Relaxed structures: amorphous SiO2/HfO2 with an oxide layer of 75% Te and 25% Mo

Each slab has the added oxide between SiO2 below and HfO2 above. Learned potentials melted, quenched and relaxed it. DFT then relaxed only its middle, for up to 12 steps.

A slab (Hf24Mo2O114Si24Te6), relaxed in r2SCAN:
170
Lattice="10.5 0 0 0 10.5 0 0 0 30" pbc="T T F"
O 3.287 2.171 5.131
O 3.533 9.895 5.076
O 1.272 0.677 5.165
O 3.229 7.18 5.425
O 9.991 2.781 5.519
O 2.45 4.68 5.642
Si 2.821 0.724 5.679
O 5.011 3.895 5.819
O 9.232 0.253 5.868
Si 0.002 1.269 5.926
O 7.404 2.807 5.975
Si 3.462 3.5 6.038
Si 3.416 8.642 6.106
Si 2.376 6.126 6.336
Si 8.826 3.444 6.446
O 8.62 5.064 6.545
O 0.836 6.633 6.498
Si 6.089 3.212 6.823
O 1.993 8.897 6.902
O 4.726 8.61 7.039
O 7.237 9.408 6.993
O 6.768 6.92 7.239
Si 8.752 9.887 7.167
O 3.221 0.674 7.285
O 9.786 8.64 7.34
Si 0.744 7.982 7.429
O 0.48 1.343 7.485
O 5.498 1.942 7.645
O 3.233 3.182 7.638
Si 7.53 5.58 7.661
Si 6.188 8.374 7.657
O 6.457 4.384 7.874
O 3.021 6.167 7.851
O 9.069 2.975 7.988
Si 3.953 1.817 8.187
O 8.807 0.345 8.486
Si 9.789 1.639 8.545
O 1.105 7.612 8.955
O 8.239 5.796 9.096
Si 2.499 6.835 9.281
O 6.13 8.469 9.261
O 3.916 1.575 9.747
O 3.646 7.84 9.767
O 10.394 1.847 10.019
Si 4.988 8.439 10.416
O 2.057 5.873 10.526
Si 8.444 5.296 10.611
O 7.716 3.877 10.912
O 10.035 5.191 10.871
Si 4.795 1.018 11.013
O 6.291 1.641 10.964
O 4.875 9.937 10.951
Si 0.749 6.039 11.513
Si 10.266 1.367 11.572
O 7.834 6.422 11.609
O 5.435 7.502 11.641
O 10.437 10.254 11.663
Si 7.381 2.537 11.774
O 0.289 7.563 11.795
O 8.771 1.761 12.052
Te 2.655 2.982 12.156
O 3.898 1.509 12.272
O 2.55 9.17 12.296
O 0.961 2.049 12.464
Si 6.527 6.712 12.492
O 1.124 5.318 12.916
Te 0.878 9.069 12.878
O 5.87 5.346 13.037
O 6.656 2.855 13.185
O 3.139 3.6 13.758
O 7.006 7.658 13.779
Si 6.546 4.221 14.029
O 8.088 4.725 14.239
Si 1.034 5.372 14.545
O 10.135 6.168 14.983
O 9.208 0.415 15.209
O 0.855 3.901 15.198
O 2.259 6.195 15.215
O 2.495 0.572 15.26
O 5.793 4.206 15.436
O 4.901 6.765 15.355
Si 8.819 5.363 15.516
Te 6.483 7.707 15.598
Te 3.911 5.029 15.815
O 7.77 6.457 16.216
O 9.156 4.218 16.621
Mo 9.458 0.45 16.884
Mo 2.361 0.521 16.941
O 0.526 1.892 17.031
O 0.689 9.976 17.085
Te 0.477 3.786 17.179
O 3.362 9.606 17.446
O 8.491 1.796 17.533
O 3.212 2.023 17.51
O 3.86 5.669 17.536
O 8.605 9.46 17.495
Te 0.699 7.664 17.656
O 10.18 6.125 18.093
O 2.115 7.414 18.961
O 10.044 3.743 19.198
O 10.372 8.332 19.222
O 2.122 0.481 19.308
O 2.201 4.002 19.333
O 7.495 3.986 19.325
O 7.683 7.438 19.345
O 4.643 0.499 19.438
O 7.372 0.481 19.436
O 9.885 0.532 19.413
O 4.697 3.932 19.432
O 4.654 7.533 19.442
Hf 3.389 2.244 19.638
Hf 8.602 5.629 19.573
Hf 3.513 5.655 19.581
Hf 3.493 9.31 19.596
Hf 8.547 2.184 19.662
Hf 8.547 9.339 19.672
Hf 0.83 3.971 20.85
Hf 0.769 0.484 20.861
Hf 5.997 0.493 20.926
Hf 6.061 3.972 20.9
Hf 6.088 7.466 20.885
O 1.95 5.836 21.014
Hf 0.842 7.543 20.952
O 1.988 9.169 21.035
O 1.908 2.233 21.099
O 7.189 5.72 21.107
O 9.899 5.782 21.138
O 7.153 2.252 21.167
O 7.135 9.199 21.154
O 4.626 2.232 21.35
O 9.883 2.285 21.326
O 4.664 5.726 21.313
O 4.64 9.268 21.341
O 9.873 9.23 21.378
O 0.527 0.491 23.011
O 5.775 0.5 22.997
O 0.529 3.992 23.014
O 5.776 3.998 22.997
O 0.528 7.494 23.014
O 5.777 7.499 22.994
O 3.248 0.495 23.192
O 8.501 0.504 23.204
O 3.251 3.998 23.195
O 8.502 4 23.202
O 3.248 7.497 23.191
O 8.504 7.502 23.203
Hf 4.368 2.247 23.478
Hf 9.619 2.25 23.498
Hf 4.367 5.75 23.478
Hf 9.619 5.75 23.498
Hf 4.367 9.247 23.476
Hf 9.619 9.253 23.497
Hf 1.786 0.493 24.591
Hf 7.027 0.503 24.586
Hf 1.788 3.994 24.593
Hf 7.029 4.001 24.585
Hf 1.787 7.495 24.593
Hf 7.029 7.502 24.582
O 5.736 9.252 24.95
O 0.496 2.244 24.967
O 2.938 2.244 25.01
O 5.737 2.254 24.954
O 8.179 2.254 25.02
O 0.491 5.743 24.971
O 2.934 5.749 25.01
O 5.736 5.755 24.952
O 8.176 5.752 25.015
O 2.936 9.242 25.01
O 0.492 9.251 24.97
O 8.176 9.254 25.016

A slab (Hf24Mo2O114Si24Te6), relaxed in r2SCAN:
170
Lattice="10.5 0 0 0 10.5 0 0 0 30" pbc="T T F"
O 6.418 1.572 5.164
O 6.151 4.342 5.19
O 4.098 6.416 5.165
O 1.29 6.825 5.209
O 8.534 3.008 5.337
O 9.166 7.465 5.309
O 7.341 9.453 5.471
O 0.769 2.7 5.736
Si 6.956 3.012 5.733
O 6.619 6.899 5.741
O 4.811 10.078 5.729
O 10.021 4.987 5.799
Si 5.498 5.743 5.797
Si 6.309 0.128 5.923
Si 10.364 6.546 5.939
Si 2.75 7.057 5.904
Si 7.791 7.989 6.024
Si 9.867 3.431 6.144
O 2.774 8.665 6.135
O 2.642 0.963 6.194
Si 3.431 10.082 6.558
Si 2.055 2.389 6.692
O 3.116 3.634 6.713
O 5.06 5.32 7.304
O 2.64 6.227 7.298
O 6.863 2.955 7.367
O 6.517 0.387 7.508
O 10.346 6.828 7.55
O 8.091 8.083 7.631
O 9.66 3.035 7.719
Si 3.524 4.917 7.657
O 3.594 10.123 8.164
O 1.585 2.335 8.25
Si 6.589 1.735 8.394
Si 9.029 7.041 8.471
O 8.13 5.674 8.644
Si 0.255 3.091 8.91
O 5.234 2.129 9.187
O 3.561 4.744 9.262
O 0.351 4.656 9.39
O 7.604 1.002 9.52
Si 2.899 10.12 9.639
O 1.282 9.995 9.761
O 9.806 7.19 9.886
O 7.866 3.221 9.951
Si 7.681 4.792 9.97
O 10.232 2.244 10.152
O 6.128 5.168 10.299
O 3.541 8.789 10.335
O 3.284 1.005 10.415
Si 8.714 1.708 10.528
Si 4.541 4.945 10.541
Si 10.214 5.712 10.494
Si 4.565 1.958 10.639
O 9.407 0.118 10.94
O 8.769 5.259 11.121
Si 0.355 10.004 11.125
O 4.37 3.462 11.284
O 4.108 6.323 11.342
O 0.84 5.683 11.64
Si 3.946 7.924 11.629
O 5.455 1.126 11.756
O 0.292 8.508 11.885
O 8.36 1.97 12.168
O 5.366 8.582 12.166
Te 6.506 10.139 12.344
O 1.379 0.014 12.394
O 2.831 8.17 12.799
Si 1.405 8.974 12.991
O 10.401 3.44 13.095
O 2.683 4.774 13.373
Mo 0.997 4.939 13.352
Si 9.015 2.643 13.489
O 7.965 3.864 13.927
O 0.38 6.412 14.121
O 6.141 10.492 14.094
Te 6.191 4.387 14.217
O 1.056 8.853 14.577
O 9.214 1.708 14.764
Te 4.366 1.115 14.879
O 5.472 2.733 14.882
O 1.081 4.422 15.319
O 2.686 2.067 15.449
Te 1.739 7.363 15.602
O 6.561 5.362 15.722
O 2.929 8.765 16.351
O 4.846 0.6 16.542
Te 2.146 3.537 16.532
Hf 9.173 1.531 16.799
O 8.334 3.514 16.964
O 0.546 7.14 16.991
Te 8.357 5.33 17.05
O 7.586 0.43 17.204
O 10.463 0.181 17.295
O 0.544 2.972 17.292
O 5.473 8.364 17.405
Si 3.849 8.543 17.647
O 5.813 3.426 17.689
Hf 6.002 10.396 18.17
O 7.143 5.815 18.434
O 3.58 7.205 18.522
O 3.896 9.752 18.742
O 9.518 5.197 18.813
O 3.993 2.07 18.925
O 1.595 5.114 18.944
O 9.31 1.921 18.977
O 1.5 8.769 18.98
O 9.51 8.515 19.067
Hf 0.528 7.005 19.16
Hf 5.594 7.018 19.229
Hf 0.239 10.348 19.207
O 1.355 1.621 19.278
Mo 5.369 3.185 19.295
O 4.722 5.043 19.348
Hf 0.429 3.411 19.403
O 6.624 8.985 19.542
O 6.421 1.37 19.6
O 7.006 3.641 20.364
Hf 8.145 1.862 20.546
Hf 2.983 5.245 20.523
Hf 8.243 5.27 20.509
Hf 2.958 8.84 20.519
Hf 2.874 1.569 20.642
Hf 8.258 8.529 20.577
O 1.826 6.956 20.727
O 7.026 6.818 20.757
O 9.154 10.479 20.844
O 1.828 3.512 20.853
O 1.633 10.348 20.909
O 9.512 3.511 20.994
O 9.611 6.844 20.955
O 4.39 7.124 20.956
O 4.321 3.345 21.069
O 4.197 10.496 21.105
O 3.129 1.717 22.672
O 8.379 1.717 22.675
O 3.129 5.219 22.672
O 8.379 5.218 22.674
O 3.13 8.717 22.672
O 8.38 8.715 22.674
O 0.407 1.714 22.874
O 5.658 1.716 22.87
O 0.407 5.213 22.872
O 5.658 5.215 22.869
O 0.408 8.714 22.871
O 5.657 8.716 22.868
Hf 4.546 3.467 23.155
Hf 9.795 3.463 23.16
Hf 4.545 6.966 23.154
Hf 9.795 6.963 23.159
Hf 4.547 10.467 23.156
Hf 9.796 10.462 23.159
Hf 1.882 1.713 24.259
Hf 7.132 1.715 24.259
Hf 1.883 5.213 24.259
Hf 7.132 5.215 24.259
Hf 1.884 8.712 24.258
Hf 7.131 8.715 24.258
O 3.178 3.465 24.627
O 8.428 3.467 24.633
O 3.179 6.966 24.63
O 8.428 6.966 24.634
O 3.18 10.465 24.628
O 8.428 10.464 24.632
O 0.737 3.464 24.687
O 5.987 3.467 24.683
O 0.739 6.963 24.684
O 5.987 6.966 24.681
O 0.738 10.462 24.684
O 5.987 10.466 24.681

A slab (Hf24Mo2O114Si24Te6), relaxed in r2SCAN:
170
Lattice="10.5 0 0 0 10.5 0 0 0 30" pbc="T T F"
O 2.559 4.74 5.136
O 4.433 6.752 5.149
O 5.259 4.156 5.205
O 10.474 4.151 5.473
Si 4.066 5.213 5.583
O 2.59 8.597 5.582
O 5.133 9.379 5.645
O 5.955 1.586 5.69
O 7.864 3.404 5.883
O 10.284 9.016 5.86
Si 4.122 8.143 5.988
Si 6.244 3.152 6.07
Si 1.242 4.993 6.087
O 0.971 6.608 6.119
O 7.634 10.082 6.146
Si 6.064 0.06 6.304
Si 1.165 8.214 6.29
Si 9.262 3.897 6.547
Si 8.955 9.348 6.786
O 3.843 5.244 7.182
O 9.126 5.378 7.189
O 8.441 7.936 7.36
O 5.896 3.523 7.616
O 1.379 4.453 7.639
O 4.256 7.725 7.587
O 5.434 0.229 7.803
O 9.848 2.943 7.762
O 1.408 8.662 7.823
O 6.817 6.023 7.963
Si 8.358 6.497 8.039
O 9.446 10.3 8
Si 3.867 6.323 8.376
Si 0.545 3.571 8.736
Si 6.134 4.733 8.677
O 2.46 6.51 9.063
Si 1.728 7.936 9.24
Si 5.652 0.758 9.3
O 7.255 0.932 9.331
Si 8.709 0.214 9.414
O 4.859 5.505 9.388
O 1.488 2.531 9.511
O 8.723 6.475 9.602
O 0.074 4.668 9.836
O 5.015 2.141 9.901
O 7.134 4.207 9.855
O 0.415 7.501 10.025
O 9.628 1.269 10.2
O 2.683 8.757 10.204
O 4.902 10.118 10.167
Si 10.123 6.132 10.334
O 8.38 9.434 10.392
O 2.49 0.638 11.009
Si 1.876 2.131 11.044
Si 3.499 9.887 10.956
Si 4.692 2.575 11.456
Si 7.259 4.055 11.47
O 3.138 3.05 11.553
Si 9.513 1.734 11.787
O 8.374 2.923 11.824
O 5.736 3.716 11.943
O 10.032 6.026 11.935
O 0.562 2.222 12.002
Si 8.144 9.529 12.005
O 7.564 5.464 12.273
O 4.998 1.334 12.428
O 4 9.432 12.438
O 9.043 0.309 12.496
O 6.641 9.803 12.534
O 8.521 8.066 12.613
Si 8.758 6.45 12.817
Si 5.211 10.356 13.037
Te 5.17 6.381 13.844
O 3.253 6.328 14.236
O 9.516 2.174 14.261
O 8.971 6.293 14.409
O 0.876 7.59 14.52
O 5.019 0.089 14.626
O 5.624 7.895 14.745
O 1.724 1.958 15.033
O 5.695 5.042 15.046
O 0.025 9.982 15.171
Te 9.745 7.986 15.373
Mo 9.711 1.062 15.563
Te 2.387 6.943 15.811
O 3.029 8.776 15.77
O 8.136 0.63 16.109
O 0.917 4.366 16.093
O 3.562 3.588 16.311
Te 4.66 9.698 16.25
Mo 1.858 2.965 16.396
Te 8.531 4.922 16.749
O 3.73 0.676 16.927
O 10.328 7.04 16.925
O 0.113 1.825 17.031
Hf 5.202 4.535 16.973
O 4.014 6.303 17.029
O 7.149 3.707 17.087
O 7.346 6.334 17.111
O 1.988 2.702 18.47
O 4.984 2.96 18.475
O 9.207 5.134 18.594
O 2.009 7.934 18.691
O 9.068 0.083 18.811
O 5.424 7.921 18.822
O 1.929 0.197 18.9
O 5.393 0.181 18.922
O 1.942 5.441 18.857
O 5.47 5.393 18.885
Hf 3.719 1.353 18.953
Te 7.427 1.4 19.008
O 9.003 2.546 18.997
Hf 0.275 6.786 19.007
O 8.904 7.736 18.996
Hf 0.285 1.421 19.119
Hf 3.661 6.734 19.093
Hf 7.107 6.831 19.181
Hf 5.306 3.955 20.31
Hf 1.98 4.071 20.309
Hf 1.976 9.312 20.343
O 7.064 2.905 20.374
Hf 9.001 4.065 20.374
Hf 5.376 9.315 20.361
Hf 8.999 9.254 20.364
O 0.325 2.922 20.534
O 0.279 8.167 20.533
O 3.61 2.845 20.561
O 3.677 8.159 20.608
O 7.348 0.319 20.693
O 0.116 5.472 20.732
O 7.349 5.467 20.718
O 7.148 8.287 20.657
O 0.193 0.192 20.814
O 3.685 0.205 20.789
O 3.715 5.435 20.762
O 1.962 4.337 22.449
O 5.463 4.337 22.45
O 8.965 4.337 22.448
O 1.964 9.586 22.451
O 5.462 9.586 22.451
O 8.965 9.586 22.451
O 1.964 1.611 22.643
O 5.463 1.612 22.645
O 8.961 1.612 22.643
O 1.962 6.863 22.641
O 5.463 6.863 22.644
O 8.963 6.863 22.643
Hf 0.211 0.497 22.933
Hf 3.713 0.497 22.934
Hf 7.212 0.497 22.934
Hf 0.212 5.747 22.931
Hf 3.712 5.748 22.932
Hf 7.212 5.748 22.932
Hf 1.964 3.083 24.032
Hf 5.463 3.084 24.033
Hf 8.963 3.084 24.032
Hf 1.963 8.333 24.033
Hf 5.464 8.334 24.034
Hf 8.964 8.333 24.034
O 0.212 4.378 24.406
O 3.712 4.377 24.406
O 7.215 4.377 24.405
O 0.214 9.628 24.408
O 3.713 9.627 24.409
O 7.213 9.626 24.408
O 0.212 1.936 24.456
O 3.713 1.936 24.459
O 7.212 1.935 24.461
O 0.213 7.185 24.457
O 3.712 7.185 24.458
O 7.213 7.185 24.46

A slab (Hf24Mo2O114Si24Te6), relaxed in r2SCAN:
170
Lattice="10.5 0 0 0 10.5 0 0 0 30" pbc="T T F"
O 8.712 0.802 5.146
O 3.571 0.845 5.313
O 0.924 1.578 5.261
O 3.072 6.178 5.302
O 9.361 3.34 5.388
O 2.744 3.464 5.402
O 6.132 10.405 5.544
O 8.337 8.736 5.587
Si 9.87 1.815 5.725
O 0.664 5.128 5.709
Si 2.43 1.911 5.83
O 8.807 6.131 5.797
O 4.128 8.732 5.772
Si 7.721 10.218 5.889
Si 2.249 4.91 5.95
Si 9.651 4.77 6.131
Si 4.583 10.281 6.071
Si 3.612 7.319 6.358
Si 8.448 7.494 6.628
O 4.711 6.505 7.236
O 9.931 1.533 7.329
O 7.008 7.413 7.321
O 2.352 7.602 7.367
O 2.51 1.845 7.457
O 7.852 10.403 7.502
O 2.392 4.998 7.575
O 4.439 0.126 7.674
O 9.295 4.494 7.704
O 9.434 7.773 7.905
O 7.606 2.42 7.998
O 6.715 4.896 8.086
Si 6.062 6.389 8.096
Si 8.604 1.15 8.183
Si 2.115 6.365 8.406
Si 3.667 1.329 8.475
Si 7.96 3.932 8.456
O 4.771 2.489 8.851
O 0.653 6.436 9.081
Si 9.932 7.431 9.362
O 5.841 6.926 9.604
O 8.865 0.692 9.682
O 3.055 0.731 9.843
O 2.97 6.397 9.8
O 8.313 3.832 10.025
O 2.971 3.555 10.072
O 10.242 8.844 10.075
Si 4.577 3.246 10.307
O 8.854 6.655 10.263
O 5.391 4.618 10.601
Si 9.792 10.28 10.631
O 0.633 0.63 10.755
O 0.362 3.701 10.774
Si 5.634 6.177 11.024
Si 2.155 0.798 11.166
Si 1.888 3.609 11.263
Si 9.315 3.681 11.278
Si 2.797 6.348 11.425
O 4.91 2.335 11.628
Si 8.563 6.406 11.844
O 6.945 6.459 11.943
O 4.33 6.695 11.863
O 2.146 2.192 12.034
O 1.588 7.245 12.007
O 8.999 10.123 12.044
O 8.982 2.328 12.074
O 2.392 4.895 12.092
O 2.647 10.105 12.148
O 9.066 4.928 12.259
O 9.486 7.422 12.712
Si 0.533 7.387 13.267
Te 8.853 0.981 13.403
Te 4.549 2.793 13.601
O 0.969 8.794 13.931
O 0.069 0.982 13.972
O 4.119 1.027 14.044
Te 2.451 10.166 14.021
O 6.338 2.697 14.201
O 3.717 8.74 14.181
O 0.556 6.202 14.374
O 5.704 6.566 14.362
O 1.181 3.555 15.04
Mo 5.093 7.914 15.149
O 6.41 9.174 15.431
O 2.801 5.792 15.688
O 4.606 3.736 15.815
O 7.887 4.444 15.78
Mo 1.14 5.059 15.788
O 8.82 9.984 15.919
Te 6.464 3.334 16.273
Te 0.211 10.106 16.374
O 7.982 7.463 16.567
Si 7.643 9.027 16.582
O 4.54 7.337 16.677
O 10.217 5.25 16.97
O 0.152 1.2 17.325
O 6.049 5.029 17.344
Hf 3.895 5.133 17.334
Hf 8.229 5.709 17.489
O 0.242 8.609 17.454
O 1.981 4.482 17.62
O 7.114 9.623 17.973
O 7.826 4.056 18.8
O 4.463 3.613 18.893
O 4.32 6.229 19.02
O 9.608 6.556 19.018
O 7.098 6.585 19.145
O 1.79 10.171 19.141
Hf 0.637 5.084 19.196
O 1.706 6.851 19.163
Te 5.754 8.638 19.225
O 4.728 10.23 19.241
O 10.298 3.213 19.259
Hf 0.479 1.299 19.363
O 9.696 10.199 19.352
Hf 0.619 8.53 19.54
Hf 5.997 4.916 19.576
O 2.17 1.731 20.386
O 7.471 1.668 20.422
O 2.153 4.768 20.532
O 7.203 8.796 20.526
Hf 8.64 3.303 20.594
Hf 3.279 10.342 20.622
Hf 3.527 3.178 20.67
Hf 3.163 6.688 20.656
Hf 8.479 6.681 20.715
Hf 8.355 10.483 20.762
O 4.645 8.302 21.007
O 2.143 8.523 20.959
O 7.357 4.914 21.115
O 9.923 5.1 21.068
O 9.81 8.316 21.135
O 4.535 1.482 21.221
O 9.919 1.484 21.172
O 4.666 4.961 21.192
O 3.467 3.217 22.792
O 8.722 3.235 22.791
O 3.473 6.706 22.798
O 8.725 6.735 22.79
O 3.466 10.23 22.801
O 8.719 10.224 22.799
O 0.744 3.228 22.993
O 5.996 3.226 22.979
O 0.752 6.729 22.99
O 5.998 6.723 22.981
O 0.745 10.226 23.006
O 5.991 10.227 22.995
Hf 4.875 1.478 23.281
Hf 10.133 1.478 23.284
Hf 4.876 4.973 23.276
Hf 10.132 4.981 23.277
Hf 4.884 8.472 23.279
Hf 10.132 8.476 23.288
Hf 2.216 3.224 24.38
Hf 7.46 3.23 24.372
Hf 2.216 6.72 24.382
Hf 7.466 6.726 24.372
Hf 2.217 10.224 24.389
Hf 7.463 10.228 24.38
O 8.752 1.485 24.746
O 8.753 4.985 24.742
O 3.508 8.468 24.746
O 1.065 1.479 24.814
O 3.506 1.477 24.758
O 6.313 1.483 24.805
O 1.063 4.979 24.81
O 3.506 4.964 24.752
O 6.311 4.977 24.801
O 1.067 8.471 24.819
O 6.317 8.474 24.803
O 8.755 8.477 24.755

A slab (Hf24Mo2O114Si24Te6), relaxed in r2SCAN:
170
Lattice="10.5 0 0 0 10.5 0 0 0 30" pbc="T T F"
O 4.519 5.859 5.07
O 6.736 7.377 5.209
O 4.384 8.617 5.172
O 4.951 3.143 5.405
O 8.844 5.83 5.547
O 5.227 0.574 5.607
Si 5.155 7.275 5.593
O 8.979 3.137 5.746
O 2.621 10.382 5.859
O 0.638 4.596 6.004
Si 4.517 4.554 6.061
Si 8.043 7.101 6.144
Si 4.161 9.939 6.078
O 9.036 8.365 6.206
O 8.569 0.456 6.253
O 1.422 2.11 6.314
Si 9.541 4.578 6.263
Si 5.426 1.963 6.422
Si 8.461 1.982 6.768
O 3.075 4.313 6.754
Si 1.598 0.597 6.895
Si 1.624 3.633 6.868
O 6.899 2.22 6.987
Si 9.264 9.726 7.042
O 0.322 10.137 7.087
O 5.689 4.797 7.168
O 5.017 7.252 7.22
O 7.51 6.721 7.641
O 4.37 9.854 7.718
O 4.508 1.939 7.776
O 9.303 4.631 7.896
Si 6.006 6.187 7.94
O 9.339 2.092 8.149
O 2.257 0.732 8.373
O 1.1 3.578 8.421
O 8.564 9.489 8.51
Si 3.866 0.668 8.559
Si 10.008 3.449 8.781
O 5.714 5.891 9.462
O 4.136 0.612 10.142
O 6.916 3.452 10.081
Si 8.377 9.733 10.093
O 7.38 0.537 10.275
O 9.982 3.688 10.384
O 3.429 7.467 10.499
Si 6.264 4.893 10.609
O 7.741 8.432 10.825
O 9.803 10.08 10.763
O 1.481 5.517 10.934
O 7.514 5.747 11.202
O 0.811 7.935 11.241
O 1.865 10.295 11.219
Si 2.092 6.949 11.345
Te 7.405 2.11 11.397
Si 3.403 0.162 11.541
Si 0.489 4.352 11.536
O 5.084 4.664 11.637
Si 0.54 9.489 11.624
Si 7.328 7.226 11.834
Te 3.624 3.201 11.859
Si 4.221 7.821 11.93
O 1.492 3.269 12.149
O 5.783 1.977 12.159
O 5.752 7.405 12.206
O 4.206 9.419 12.174
O 3.37 1.38 12.598
O 9.965 4.997 12.633
O 2.978 7.085 12.763
O 8.313 7.149 13.121
O 0.165 9.614 13.188
O 3.738 3.864 13.587
Si 9.487 6.133 13.683
O 0.226 7.14 14.002
Mo 10.433 8.819 14.914
Te 2.624 2.959 15.033
O 9.009 5.474 15.086
O 9.211 10.186 15.297
O 2.187 4.766 15.535
O 1.427 9.142 15.588
O 4.3 2.741 15.834
O 6.422 1.247 16.235
O 4.359 6.338 16.245
O 9.571 7.718 16.214
Te 2.427 6.375 16.521
Si 9.158 6.157 16.587
O 1.726 2.353 16.783
Te 8.986 0.624 17.017
Mo 5.533 2.229 17.296
O 10.421 5.504 17.388
O 7.794 6.022 17.442
Te 5.334 7.621 17.354
O 6.525 3.637 17.534
O 7.635 10.002 17.643
O 3.802 0.704 17.669
O 10.492 10.239 17.676
O 3.699 8.384 17.801
Si 2.691 1.894 17.968
O 2.513 5.742 18.253
O 3.807 3.049 18.352
O 5.436 6.438 18.845
O 5.985 1.424 19.006
O 1.863 1.143 19.185
Hf 7.343 5.065 19.236
O 8.924 3.672 19.315
Hf 0.147 4.86 19.324
O 8.986 1.016 19.387
O 5.548 9.105 19.439
Hf 3.666 10.055 19.397
O 1.828 3.704 19.609
O 8.956 8.968 19.649
O 1.914 9.063 19.559
Hf 3.679 4.731 19.675
O 9.094 6.109 19.732
Hf 0.145 10.166 19.727
Hf 7.305 10.253 19.702
O 5.575 4.107 19.871
O 0.938 6.19 20.566
O 3.858 1.111 20.759
O 3.734 6.417 20.864
O 7.025 6.388 20.89
Hf 5.439 7.596 20.926
Hf 1.921 2.281 21.028
Hf 5.568 2.382 20.967
Hf 8.951 2.387 20.98
Hf 8.834 7.563 21.023
Hf 2.039 7.667 21.046
O 0.271 1.045 21.209
O 7.177 1.094 21.219
O 0.135 3.594 21.445
O 3.784 8.924 21.397
O 7.178 8.866 21.435
O 3.649 3.589 21.455
O 7.338 3.598 21.494
O 0.197 8.727 21.453
O 1.977 2.448 23.122
O 5.469 2.446 23.123
O 8.964 2.446 23.124
O 1.973 7.704 23.097
O 5.466 7.7 23.101
O 8.965 7.701 23.098
O 1.973 4.975 23.307
O 5.469 4.973 23.317
O 8.969 4.972 23.312
O 1.976 10.231 23.295
O 5.478 10.229 23.298
O 8.973 10.23 23.296
Hf 0.222 3.86 23.604
Hf 3.72 3.857 23.609
Hf 7.218 3.858 23.61
Hf 0.224 9.115 23.575
Hf 3.725 9.112 23.577
Hf 7.224 9.111 23.579
Hf 1.976 1.191 24.699
Hf 5.476 1.19 24.702
Hf 8.974 1.19 24.701
Hf 1.972 6.453 24.686
Hf 5.469 6.453 24.693
Hf 8.97 6.452 24.688
O 0.22 7.745 25.047
O 0.225 0.042 25.113
O 3.727 0.041 25.113
O 7.228 0.042 25.118
O 0.223 2.486 25.074
O 3.723 2.485 25.083
O 7.218 2.487 25.084
O 0.223 5.305 25.122
O 3.717 5.302 25.129
O 7.221 5.305 25.128
O 3.718 7.744 25.054
O 7.218 7.745 25.056
